Relaxed point defects in IrSiTe (Pbca)

Each is one defect in a periodic cell, named by the atoms that it adds and removes. Nearby atoms may have rearranged, and its site needn't be the most stable one. Unless it was free, the lattice is the bulk crystal's, which may come from another functional.

Ir in place of one Te atom (Ir33Si32Te31, charge +3), relaxed in r2SCAN:
96
Lattice="12.5858 0 0 6.2929 0 -11.6442 6.2929 12.5648 0" pbc="T T T"
Si 8.472 1.701 -10.858
Si 13.538 4.792 -10.875
Si 14.77 7.967 -10.871
Si 21.065 7.983 -10.857
Si 13.541 11.121 -10.863
Si 19.843 11.122 -10.859
Si 14.738 1.707 -10.842
Si 19.849 4.849 -10.843
Ir 12.648 0.742 -10.403
Ir 6.347 0.759 -10.409
Ir 9.374 3.884 -10.405
Ir 15.674 3.883 -10.416
Ir 12.656 6.999 -10.436
Ir 18.95 7.032 -10.408
Ir 15.661 10.168 -10.417
Ir 21.959 10.172 -10.417
Te 10.137 0.07 -9.618
Te 16.441 0.065 -9.618
Te 11.872 3.199 -9.587
Te 18.191 3.221 -9.593
Te 10.147 6.348 -9.618
Te 16.448 6.352 -9.611
Te 11.878 9.48 -9.624
Te 18.171 9.492 -9.616
Te 6.993 0.074 -7.855
Te 13.295 0.07 -7.853
Te 15.032 3.217 -7.865
Te 13.299 6.353 -7.871
Te 19.598 6.355 -7.853
Te 15.022 9.491 -7.87
Te 21.321 9.493 -7.867
Te 8.735 3.217 -7.85
Ir 9.502 0.759 -7.065
Ir 15.812 0.767 -7.059
Ir 12.525 3.895 -7.067
Ir 9.515 7.036 -7.062
Ir 15.805 7.034 -7.066
Ir 12.52 10.177 -7.072
Ir 18.812 10.176 -7.066
Ir 6.228 3.888 -7.039
Si 5.34 1.724 -6.573
Si 11.621 1.706 -6.615
Si 16.705 4.849 -6.617
Si 10.412 4.854 -6.621
Si 11.632 7.985 -6.625
Si 17.924 7.985 -6.624
Si 10.399 11.122 -6.625
Si 16.692 11.123 -6.626
Si 8.478 1.445 -5.037
Si 14.769 1.44 -5.029
Si 7.262 4.586 -4.992
Si 13.548 4.588 -5.038
Si 8.48 7.728 -5.038
Si 14.777 7.727 -5.04
Si 13.537 10.876 -5.044
Si 19.84 10.863 -5.039
Ir 12.651 2.397 -4.582
Ir 9.381 5.54 -4.588
Ir 15.667 5.532 -4.587
Ir 12.659 8.676 -4.59
Ir 18.951 8.674 -4.586
Ir 9.368 11.814 -4.595
Ir 15.657 11.828 -4.593
Ir 6.398 2.428 -4.471
Te 3.838 3.081 -3.773
Te 10.124 3.104 -3.813
Te 5.59 6.225 -3.806
Te 11.892 6.221 -3.792
Te 10.151 9.357 -3.79
Te 16.445 9.36 -3.792
Te 11.863 12.496 -3.801
Te 18.169 12.491 -3.796
Te 8.736 6.183 -2.053
Te 15.004 12.509 -2.062
Te 13.274 3.074 -2.04
Te 15.035 6.213 -2.033
Te 7.007 9.345 -2.046
Te 13.302 9.361 -2.047
Te 8.73 12.503 -2.039
Ir 6.918 2.967 -1.931
Ir 9.379 2.458 -1.267
Ir 6.253 5.429 -1.28
Ir 9.515 8.667 -1.252
Ir 15.797 8.668 -1.25
Ir 3.228 2.404 -1.248
Ir 12.528 5.526 -1.24
Ir 12.525 11.834 -1.243
Ir 18.794 11.821 -1.247
Si 11.584 1.437 -0.804
Si 5.428 1.543 -0.831
Si 4.112 4.567 -0.79
Si 10.427 4.59 -0.775
Si 5.333 7.68 -0.818
Si 11.632 7.725 -0.787
Si 10.397 10.873 -0.797
Si 16.694 10.859 -0.798

Ir in place of one Te atom (Ir33Si32Te31, charge +5), loosely relaxed in r2SCAN:
96
Lattice="12.5858 0 0 6.2929 0 -11.6442 6.2929 12.5648 0" pbc="T T T"
Si 14.749 1.727 -10.884
Si 13.537 4.82 -10.878
Si 13.537 11.131 -10.853
Si 19.848 11.126 -10.85
Si 8.459 1.716 -10.837
Si 19.857 4.848 -10.841
Si 14.75 7.997 -10.827
Si 21.068 7.983 -10.844
Ir 6.336 0.767 -10.402
Ir 12.652 0.767 -10.414
Ir 9.39 3.893 -10.401
Ir 15.661 3.9 -10.421
Ir 12.642 7.019 -10.408
Ir 18.949 7.036 -10.397
Ir 15.667 10.182 -10.412
Ir 21.958 10.171 -10.411
Te 10.137 0.062 -9.601
Te 16.428 0.074 -9.623
Te 11.882 3.214 -9.6
Te 18.172 3.226 -9.6
Te 10.142 6.347 -9.595
Te 16.435 6.361 -9.602
Te 11.871 9.491 -9.603
Te 18.176 9.5 -9.611
Te 7.006 0.045 -7.879
Te 13.298 0.053 -7.869
Te 8.74 3.2 -7.856
Te 15.019 3.205 -7.872
Te 13.291 6.341 -7.853
Te 19.587 6.346 -7.864
Te 15.021 9.484 -7.863
Te 21.325 9.475 -7.863
Ir 9.52 0.728 -7.081
Ir 15.796 0.746 -7.073
Ir 6.225 3.864 -7.052
Ir 15.803 7.025 -7.059
Ir 12.516 10.16 -7.059
Ir 18.827 10.159 -7.064
Ir 12.513 3.882 -7.049
Ir 9.504 7 -7.014
Si 5.322 1.679 -6.609
Si 11.644 1.677 -6.632
Si 10.404 4.842 -6.587
Si 16.68 4.824 -6.622
Si 11.63 7.966 -6.607
Si 17.915 7.983 -6.619
Si 10.4 11.109 -6.625
Si 16.704 11.096 -6.623
Si 8.481 1.383 -5.086
Si 7.178 4.653 -5.078
Si 14.808 1.439 -5.025
Si 13.549 4.568 -5.031
Si 8.474 7.728 -5.015
Si 14.763 7.711 -5.035
Si 13.557 10.849 -5.037
Si 19.857 10.862 -5.043
Ir 6.417 2.342 -4.56
Ir 12.682 2.376 -4.601
Ir 15.657 5.518 -4.58
Ir 12.651 8.663 -4.572
Ir 18.956 8.68 -4.575
Ir 9.382 11.813 -4.592
Ir 15.674 11.796 -4.593
Ir 9.301 5.481 -4.487
Te 10.154 3.02 -3.83
Te 3.88 3.06 -3.75
Te 11.887 6.205 -3.754
Te 5.535 6.251 -3.817
Te 16.435 9.341 -3.78
Te 10.165 9.366 -3.769
Te 11.888 12.489 -3.796
Te 18.182 12.48 -3.8
Ir 7.596 3.897 -2.773
Te 8.711 12.49 -2.051
Te 15.017 12.524 -2.054
Te 13.291 3.072 -2.031
Te 15.051 6.207 -2.025
Te 6.994 9.366 -2.031
Te 13.318 9.37 -2.038
Te 8.812 6.293 -1.949
Ir 9.449 2.457 -1.279
Ir 6.283 5.525 -1.283
Ir 12.531 11.847 -1.252
Ir 3.227 2.39 -1.236
Ir 12.544 5.538 -1.234
Ir 9.523 8.716 -1.232
Ir 15.806 8.67 -1.24
Ir 18.788 11.828 -1.242
Si 11.595 1.442 -0.801
Si 4.155 4.562 -0.783
Si 5.327 7.708 -0.783
Si 11.657 7.757 -0.775
Si 10.405 10.894 -0.794
Si 16.679 10.875 -0.796
Si 5.145 1.277 -0.677
Si 10.455 4.607 -0.745

Ir in place of one Te atom (Ir33Si32Te31, charge -1), loosely relaxed in r2SCAN:
96
Lattice="12.5858 0 0 6.2929 0 -11.6442 6.2929 12.5648 0" pbc="T T T"
Si 8.502 1.704 -10.867
Si 14.762 1.716 -10.861
Si 13.533 4.801 -10.892
Si 14.784 7.98 -10.863
Si 21.077 7.992 -10.859
Si 13.543 11.133 -10.86
Si 19.832 11.143 -10.866
Si 19.84 4.845 -10.849
Ir 6.375 0.759 -10.414
Ir 12.672 0.758 -10.414
Ir 9.378 3.895 -10.406
Ir 15.665 3.898 -10.4
Ir 12.668 7.027 -10.422
Ir 18.958 7.04 -10.41
Ir 15.661 10.176 -10.418
Ir 21.954 10.184 -10.42
Te 10.161 0.079 -9.628
Te 16.448 0.082 -9.618
Te 11.88 3.208 -9.61
Te 18.177 3.215 -9.608
Te 10.157 6.357 -9.62
Te 16.447 6.356 -9.616
Te 11.878 9.496 -9.627
Te 18.172 9.503 -9.622
Te 7.008 0.078 -7.858
Te 13.295 0.087 -7.862
Te 8.73 3.219 -7.857
Te 15.028 3.224 -7.858
Te 13.304 6.359 -7.871
Te 19.595 6.355 -7.857
Te 15.027 9.502 -7.867
Te 21.32 9.503 -7.869
Ir 9.515 0.762 -7.063
Ir 15.812 0.764 -7.062
Ir 6.222 3.891 -7.058
Ir 12.52 3.904 -7.064
Ir 9.517 7.042 -7.069
Ir 15.814 7.044 -7.067
Ir 12.52 10.181 -7.071
Ir 18.813 10.189 -7.068
Si 5.351 1.706 -6.597
Si 11.635 1.715 -6.618
Si 16.693 4.85 -6.619
Si 10.396 4.85 -6.62
Si 11.641 7.989 -6.629
Si 17.937 7.993 -6.627
Si 10.398 11.135 -6.628
Si 16.688 11.136 -6.628
Si 8.501 1.455 -5.016
Si 14.796 1.452 -5.022
Si 7.244 4.561 -4.983
Si 13.55 4.587 -5.028
Si 8.493 7.724 -5.033
Si 14.786 7.725 -5.033
Si 13.536 10.871 -5.033
Si 19.836 10.873 -5.032
Ir 6.391 2.394 -4.551
Ir 12.67 2.398 -4.588
Ir 9.37 5.539 -4.589
Ir 15.67 5.538 -4.589
Ir 12.663 8.671 -4.593
Ir 18.958 8.679 -4.595
Ir 9.374 11.817 -4.592
Ir 15.664 11.817 -4.593
Te 3.892 3.086 -3.771
Te 10.133 3.088 -3.778
Te 5.594 6.218 -3.807
Te 11.882 6.212 -3.791
Te 10.155 9.355 -3.795
Te 16.448 9.361 -3.796
Te 11.875 12.5 -3.801
Te 18.171 12.504 -3.795
Te 14.997 12.531 -2.056
Ir 6.954 3.04 -1.982
Te 13.292 3.066 -2.036
Te 8.732 6.177 -2.044
Te 15.036 6.205 -2.031
Te 7.013 9.354 -2.041
Te 13.301 9.359 -2.041
Te 8.751 12.508 -2.03
Ir 15.806 8.677 -1.25
Ir 12.525 11.815 -1.251
Ir 3.241 2.406 -1.247
Ir 9.462 2.399 -1.227
Ir 6.223 5.489 -1.25
Ir 12.523 5.526 -1.239
Ir 9.518 8.67 -1.247
Ir 18.807 11.823 -1.248
Si 5.515 1.596 -0.905
Si 11.61 1.444 -0.801
Si 4.131 4.556 -0.797
Si 10.4 4.573 -0.797
Si 5.347 7.7 -0.821
Si 11.639 7.719 -0.803
Si 10.406 10.869 -0.801
Si 16.679 10.879 -0.812

Ir in place of one Te atom (Ir33Si32Te31, charge +2, atomic moments summing to 1.1 μB), loosely relaxed in r2SCAN:
96
Lattice="12.5858 0 0 6.2929 0 -11.6442 6.2929 12.5648 0" pbc="T T T"
Si 8.475 1.7 -10.856
Si 13.539 4.795 -10.875
Si 14.775 7.968 -10.87
Si 21.069 7.983 -10.858
Si 13.539 11.124 -10.86
Si 19.837 11.126 -10.859
Si 14.747 1.711 -10.839
Si 19.843 4.849 -10.845
Ir 6.347 0.758 -10.406
Ir 12.652 0.752 -10.408
Ir 9.371 3.887 -10.404
Ir 15.671 3.889 -10.404
Ir 12.659 7.003 -10.437
Ir 18.952 7.033 -10.409
Ir 15.658 10.167 -10.417
Ir 21.956 10.175 -10.417
Te 10.142 0.07 -9.617
Te 16.439 0.071 -9.612
Te 11.869 3.203 -9.592
Te 18.181 3.221 -9.594
Te 10.151 6.348 -9.619
Te 16.447 6.355 -9.611
Te 11.878 9.481 -9.624
Te 18.169 9.494 -9.619
Te 6.999 0.072 -7.854
Te 13.287 0.076 -7.858
Te 8.727 3.215 -7.853
Te 15.026 3.219 -7.861
Te 13.302 6.354 -7.871
Te 19.596 6.354 -7.854
Te 15.026 9.494 -7.866
Te 21.322 9.495 -7.867
Ir 9.505 0.757 -7.064
Ir 15.804 0.763 -7.058
Ir 12.519 3.899 -7.068
Ir 9.517 7.04 -7.067
Ir 15.809 7.037 -7.066
Ir 12.521 10.178 -7.069
Ir 18.814 10.179 -7.067
Ir 6.221 3.885 -7.042
Si 5.337 1.714 -6.585
Si 11.62 1.711 -6.616
Si 16.695 4.85 -6.615
Si 10.403 4.854 -6.621
Si 11.637 7.985 -6.625
Si 17.928 7.988 -6.625
Si 10.398 11.123 -6.625
Si 16.691 11.125 -6.625
Si 14.775 1.448 -5.027
Si 8.495 1.451 -5.027
Si 7.259 4.584 -4.999
Si 13.547 4.588 -5.038
Si 8.488 7.73 -5.04
Si 14.782 7.725 -5.038
Si 13.548 10.872 -5.041
Si 19.842 10.867 -5.037
Ir 12.656 2.399 -4.586
Ir 9.377 5.543 -4.588
Ir 15.664 5.533 -4.585
Ir 12.664 8.675 -4.59
Ir 18.957 8.677 -4.589
Ir 9.371 11.82 -4.592
Ir 15.666 11.822 -4.587
Ir 6.394 2.411 -4.501
Te 3.855 3.084 -3.774
Te 10.127 3.097 -3.799
Te 5.588 6.222 -3.809
Te 11.885 6.221 -3.792
Te 10.158 9.358 -3.789
Te 16.45 9.356 -3.793
Te 11.872 12.494 -3.8
Te 18.173 12.5 -3.795
Te 8.733 6.183 -2.052
Te 14.998 12.514 -2.058
Te 13.269 3.069 -2.04
Te 15.03 6.208 -2.034
Te 7.008 9.344 -2.046
Te 13.305 9.357 -2.045
Te 8.731 12.5 -2.038
Ir 6.915 2.967 -1.948
Ir 6.25 5.426 -1.279
Ir 9.514 8.665 -1.252
Ir 15.801 8.667 -1.251
Ir 3.213 2.401 -1.246
Ir 9.393 2.445 -1.249
Ir 12.521 5.521 -1.241
Ir 12.52 11.825 -1.245
Ir 18.794 11.822 -1.247
Si 11.589 1.439 -0.797
Si 5.412 1.533 -0.838
Si 4.108 4.559 -0.794
Si 10.414 4.588 -0.775
Si 5.339 7.679 -0.82
Si 11.632 7.72 -0.792
Si 10.394 10.867 -0.798
Si 16.689 10.862 -0.799

Ir in place of one Te atom (Ir33Si32Te31, charge +4, atomic moments summing to 0.7 μB), relaxed in r2SCAN:
96
Lattice="12.5858 0 0 6.2929 0 -11.6442 6.2929 12.5648 0" pbc="T T T"
Si 8.458 1.7 -10.857
Si 13.545 4.791 -10.878
Si 14.765 7.963 -10.874
Si 21.062 7.98 -10.861
Si 13.545 11.12 -10.867
Si 19.847 11.122 -10.861
Si 14.733 1.708 -10.84
Si 19.85 4.844 -10.847
Ir 12.645 0.743 -10.404
Ir 6.337 0.757 -10.407
Ir 9.375 3.881 -10.406
Ir 15.674 3.882 -10.411
Ir 12.652 6.994 -10.437
Ir 18.948 7.03 -10.41
Ir 15.662 10.165 -10.418
Ir 21.961 10.169 -10.416
Te 10.137 0.063 -9.619
Te 16.434 0.064 -9.611
Te 11.874 3.201 -9.587
Te 18.185 3.221 -9.589
Te 10.146 6.347 -9.613
Te 16.446 6.352 -9.609
Te 11.878 9.479 -9.621
Te 18.173 9.491 -9.613
Te 6.992 0.069 -7.862
Te 13.287 0.072 -7.858
Te 8.735 3.214 -7.853
Te 15.034 3.225 -7.866
Te 13.302 6.352 -7.874
Te 19.598 6.356 -7.861
Te 15.024 9.489 -7.872
Te 21.321 9.493 -7.868
Ir 9.499 0.752 -7.073
Ir 15.801 0.766 -7.059
Ir 12.528 3.894 -7.066
Ir 9.514 7.035 -7.063
Ir 15.805 7.031 -7.064
Ir 12.522 10.177 -7.069
Ir 18.817 10.175 -7.065
Ir 6.235 3.882 -7.036
Si 5.328 1.721 -6.579
Si 11.611 1.707 -6.616
Si 16.709 4.847 -6.612
Si 10.42 4.854 -6.618
Si 11.631 7.983 -6.622
Si 17.922 7.981 -6.62
Si 10.405 11.123 -6.62
Si 16.698 11.119 -6.625
Si 8.474 1.427 -5.048
Si 14.764 1.453 -5.031
Si 7.271 4.613 -5.011
Si 13.555 4.591 -5.041
Si 8.482 7.733 -5.043
Si 14.776 7.728 -5.039
Si 13.556 10.869 -5.045
Si 19.849 10.868 -5.041
Ir 12.642 2.404 -4.591
Ir 9.392 5.548 -4.587
Ir 15.672 5.536 -4.583
Ir 12.662 8.677 -4.59
Ir 18.957 8.679 -4.587
Ir 9.373 11.828 -4.591
Ir 15.669 11.824 -4.591
Ir 6.408 2.426 -4.479
Te 3.843 3.09 -3.766
Te 10.105 3.096 -3.803
Te 5.591 6.226 -3.801
Te 11.896 6.222 -3.786
Te 10.164 9.364 -3.784
Te 16.45 9.356 -3.789
Te 11.876 12.497 -3.788
Te 18.172 12.501 -3.795
Te 8.735 6.187 -2.054
Te 7.01 9.344 -2.051
Te 15.009 12.51 -2.061
Te 13.263 3.071 -2.044
Te 15.032 6.21 -2.031
Te 13.308 9.358 -2.047
Te 8.731 12.503 -2.043
Ir 6.898 2.966 -1.95
Ir 9.372 2.451 -1.262
Ir 6.256 5.43 -1.28
Ir 9.511 8.668 -1.252
Ir 15.8 8.668 -1.252
Ir 3.218 2.404 -1.239
Ir 12.524 5.524 -1.238
Ir 12.526 11.831 -1.246
Ir 18.798 11.825 -1.249
Si 11.573 1.439 -0.799
Si 5.414 1.536 -0.828
Si 4.119 4.567 -0.786
Si 10.419 4.59 -0.775
Si 5.331 7.683 -0.814
Si 11.627 7.725 -0.787
Si 10.405 10.874 -0.794
Si 16.697 10.861 -0.796

Si in place of one Te atom (Ir32Si33Te31, charge +2), relaxed in r2SCAN:
96
Lattice="12.5858 0 0 6.2929 0 -11.6442 6.2929 12.5648 0" pbc="T T T"
Si 13.558 4.808 -10.884
Si 14.788 7.972 -10.853
Si 19.841 11.121 -10.852
Si 8.483 1.702 -10.822
Si 14.81 1.701 -10.819
Si 19.853 4.852 -10.839
Si 21.082 7.982 -10.849
Si 13.539 11.116 -10.849
Ir 6.363 0.751 -10.393
Ir 12.67 0.765 -10.407
Ir 9.384 3.884 -10.406
Ir 15.695 3.882 -10.405
Ir 12.672 7.016 -10.424
Ir 18.963 7.036 -10.403
Ir 15.665 10.17 -10.409
Ir 21.96 10.175 -10.412
Te 10.146 0.056 -9.587
Te 16.45 0.057 -9.601
Te 11.894 3.213 -9.615
Te 18.19 3.217 -9.594
Te 10.164 6.35 -9.613
Te 16.455 6.354 -9.607
Te 11.881 9.482 -9.61
Te 18.174 9.492 -9.613
Te 13.293 0.07 -7.85
Te 15.032 3.211 -7.863
Te 13.31 6.35 -7.868
Te 19.601 6.354 -7.857
Te 15.028 9.489 -7.857
Te 21.321 9.489 -7.865
Te 7.011 0.064 -7.841
Te 8.744 3.212 -7.85
Ir 15.805 0.752 -7.063
Ir 12.528 3.893 -7.063
Ir 9.523 7.032 -7.064
Ir 15.815 7.031 -7.059
Ir 12.522 10.173 -7.063
Ir 18.814 10.179 -7.065
Ir 9.51 0.761 -7.044
Ir 6.234 3.883 -7.045
Si 5.335 1.704 -6.626
Si 11.63 1.714 -6.615
Si 10.412 4.848 -6.619
Si 16.691 4.84 -6.625
Si 11.645 7.981 -6.622
Si 17.933 7.991 -6.627
Si 10.397 11.116 -6.626
Si 16.687 11.123 -6.612
Si 14.742 1.395 -5.054
Si 8.497 1.434 -5
Si 7.269 4.61 -5.042
Si 13.542 4.588 -5.035
Si 8.504 7.73 -5.036
Si 14.788 7.727 -5.031
Si 13.549 10.857 -5.031
Si 19.838 10.866 -5.033
Ir 12.663 2.385 -4.577
Ir 9.385 5.533 -4.584
Ir 15.668 5.528 -4.586
Ir 12.666 8.67 -4.583
Ir 18.967 8.682 -4.589
Ir 9.372 11.81 -4.59
Ir 15.663 11.811 -4.579
Ir 6.367 2.395 -4.525
Te 3.805 3.078 -3.787
Te 10.139 3.078 -3.76
Te 11.892 6.212 -3.785
Te 5.581 6.255 -3.829
Te 10.162 9.347 -3.79
Te 16.45 9.36 -3.787
Te 11.878 12.491 -3.804
Te 18.164 12.485 -3.79
Si 6.481 3.525 -2.509
Te 8.716 12.469 -2.053
Te 13.278 3.072 -2.025
Te 8.745 6.179 -2.039
Te 15.036 6.215 -2.037
Te 7.017 9.346 -2.04
Te 13.312 9.353 -2.033
Te 15.006 12.539 -2.032
Ir 6.228 5.459 -1.286
Ir 3.225 2.371 -1.24
Ir 9.588 2.392 -1.176
Ir 12.539 5.534 -1.234
Ir 9.518 8.658 -1.244
Ir 15.814 8.668 -1.241
Ir 12.513 11.82 -1.246
Ir 18.796 11.81 -1.242
Si 11.647 1.414 -0.78
Si 4.088 4.576 -0.785
Si 10.427 4.605 -0.772
Si 5.35 7.719 -0.794
Si 11.646 7.723 -0.792
Si 10.387 10.84 -0.803
Si 16.664 10.871 -0.808
Si 5.168 1.26 -0.69

Si in place of one Te atom (Ir32Si33Te31, charge +1, atomic moments summing to 0.7 μB), loosely relaxed in r2SCAN:
96
Lattice="12.5858 0 0 6.2929 0 -11.6442 6.2929 12.5648 0" pbc="T T T"
Si 13.552 4.8 -10.902
Si 14.781 7.972 -10.855
Si 13.544 11.12 -10.852
Si 19.841 11.121 -10.854
Si 8.494 1.7 -10.84
Si 14.798 1.698 -10.826
Si 19.856 4.853 -10.842
Si 21.079 7.986 -10.848
Ir 6.366 0.755 -10.402
Ir 12.669 0.761 -10.419
Ir 9.388 3.886 -10.409
Ir 15.697 3.876 -10.411
Ir 12.666 7.016 -10.425
Ir 18.958 7.037 -10.406
Ir 15.666 10.171 -10.41
Ir 21.965 10.176 -10.41
Te 10.154 0.067 -9.605
Te 16.451 0.061 -9.6
Te 11.895 3.208 -9.616
Te 18.198 3.224 -9.6
Te 10.16 6.353 -9.61
Te 16.45 6.355 -9.609
Te 11.885 9.486 -9.612
Te 18.174 9.496 -9.61
Te 13.288 0.074 -7.859
Te 8.743 3.217 -7.853
Te 15.036 3.216 -7.864
Te 13.306 6.353 -7.874
Te 19.598 6.358 -7.858
Te 15.029 9.496 -7.86
Te 21.321 9.492 -7.862
Te 7.004 0.069 -7.848
Ir 9.502 0.758 -7.05
Ir 15.802 0.752 -7.061
Ir 6.234 3.888 -7.054
Ir 12.531 3.89 -7.064
Ir 9.518 7.028 -7.062
Ir 15.808 7.034 -7.062
Ir 12.523 10.174 -7.062
Ir 18.814 10.181 -7.062
Si 5.331 1.714 -6.617
Si 11.621 1.713 -6.62
Si 10.411 4.843 -6.619
Si 16.7 4.847 -6.627
Si 11.642 7.979 -6.625
Si 17.93 7.988 -6.623
Si 10.399 11.119 -6.623
Si 16.687 11.129 -6.616
Si 8.484 1.438 -4.996
Si 14.74 1.394 -5.049
Si 7.263 4.577 -5.007
Si 13.544 4.589 -5.037
Si 8.493 7.72 -5.032
Si 14.783 7.728 -5.033
Si 13.546 10.861 -5.027
Si 19.841 10.863 -5.031
Ir 12.656 2.388 -4.584
Ir 9.386 5.53 -4.583
Ir 15.674 5.535 -4.59
Ir 12.66 8.67 -4.589
Ir 18.957 8.68 -4.59
Ir 9.377 11.81 -4.586
Ir 15.664 11.815 -4.58
Ir 6.363 2.408 -4.53
Te 3.816 3.082 -3.805
Te 10.132 3.072 -3.755
Te 5.597 6.235 -3.812
Te 11.892 6.21 -3.784
Te 10.154 9.34 -3.787
Te 16.446 9.355 -3.787
Te 11.881 12.494 -3.792
Te 18.17 12.485 -3.792
Si 6.34 3.285 -2.262
Te 13.278 3.081 -2.035
Te 8.731 6.164 -2.045
Te 15.037 6.216 -2.041
Te 7.016 9.342 -2.042
Te 13.306 9.351 -2.039
Te 8.739 12.482 -2.038
Te 15.007 12.545 -2.034
Ir 6.222 5.453 -1.279
Ir 3.23 2.389 -1.24
Ir 9.586 2.392 -1.173
Ir 12.538 5.542 -1.235
Ir 9.512 8.661 -1.241
Ir 15.809 8.672 -1.239
Ir 12.524 11.806 -1.242
Ir 18.803 11.81 -1.244
Si 5.365 1.421 -0.821
Si 11.648 1.419 -0.79
Si 4.089 4.59 -0.786
Si 10.426 4.605 -0.78
Si 5.345 7.712 -0.8
Si 11.639 7.726 -0.795
Si 10.399 10.849 -0.799
Si 16.667 10.875 -0.809

Te in place of one Ir atom (Ir31Si32Te33, charge +1), relaxed in r2SCAN:
96
Lattice="12.5858 0 0 6.2929 0 -11.6442 6.2929 12.5648 0" pbc="T T T"
Si 13.536 10.825 -11.068
Si 14.789 7.948 -10.863
Si 21.06 7.989 -10.856
Si 19.811 11.132 -10.855
Si 8.863 1.731 -10.849
Si 14.761 1.708 -10.834
Si 19.824 4.845 -10.823
Si 13.531 4.854 -10.847
Te 6.544 0.711 -10.56
Ir 12.639 0.758 -10.405
Ir 9.4 3.935 -10.396
Ir 15.642 3.907 -10.398
Ir 12.649 7.043 -10.411
Ir 18.945 7.043 -10.405
Ir 15.662 10.145 -10.428
Ir 21.922 10.186 -10.429
Te 11.884 3.228 -9.595
Te 10.147 6.387 -9.606
Te 16.438 6.358 -9.602
Te 11.848 9.517 -9.625
Te 18.165 9.488 -9.614
Te 10.172 0.005 -9.536
Te 16.304 0.047 -9.533
Te 18.11 3.351 -9.492
Te 13.292 6.363 -7.858
Te 15.003 9.494 -7.866
Te 21.298 9.484 -7.868
Te 13.277 0.085 -7.841
Te 8.718 3.224 -7.834
Te 15.008 3.219 -7.839
Te 19.591 6.373 -7.842
Te 7.002 0.065 -7.58
Ir 12.513 3.908 -7.051
Ir 9.508 7.041 -7.059
Ir 15.795 7.043 -7.066
Ir 12.492 10.158 -7.055
Ir 18.794 10.182 -7.075
Ir 9.516 0.779 -7.003
Ir 15.768 0.767 -7.025
Ir 6.199 3.918 -7.018
Si 5.309 1.727 -6.568
Si 11.636 1.725 -6.61
Si 10.391 4.855 -6.613
Si 16.667 4.858 -6.604
Si 11.628 7.976 -6.616
Si 17.916 7.988 -6.633
Si 10.366 11.124 -6.624
Si 16.671 11.12 -6.61
Si 19.848 10.845 -5.057
Si 8.485 1.457 -4.983
Si 14.778 1.454 -5.003
Si 7.249 4.599 -4.999
Si 13.534 4.602 -5.021
Si 8.485 7.727 -5.035
Si 14.769 7.731 -5.031
Si 13.525 10.87 -5.023
Ir 12.664 2.409 -4.574
Ir 9.368 5.543 -4.578
Ir 15.65 5.55 -4.579
Ir 12.649 8.674 -4.585
Ir 18.946 8.669 -4.606
Ir 9.365 11.803 -4.584
Ir 15.656 11.808 -4.579
Ir 6.368 2.422 -4.54
Te 18.161 12.494 -3.876
Te 3.868 3.1 -3.8
Te 10.156 3.093 -3.785
Te 5.575 6.219 -3.791
Te 11.873 6.218 -3.777
Te 10.15 9.349 -3.796
Te 16.434 9.351 -3.795
Te 11.87 12.505 -3.789
Te 7.017 9.276 -2.095
Te 8.74 12.482 -2.067
Te 7.019 3.082 -2.021
Te 13.323 3.073 -2.028
Te 8.739 6.192 -2.038
Te 15.013 6.212 -2.032
Te 13.292 9.347 -2.042
Te 15.003 12.48 -2.044
Ir 18.815 11.747 -1.389
Ir 3.267 2.41 -1.268
Ir 9.51 2.362 -1.252
Ir 9.522 8.644 -1.254
Ir 6.227 5.539 -1.241
Ir 12.513 5.51 -1.223
Ir 15.794 8.667 -1.248
Ir 12.507 11.811 -1.245
Si 11.592 1.358 -1.098
Si 5.375 1.447 -0.812
Si 4.114 4.614 -0.803
Si 10.387 4.567 -0.784
Si 5.328 7.715 -0.805
Si 11.639 7.709 -0.799
Si 10.402 10.839 -0.813
Si 16.668 10.852 -0.825
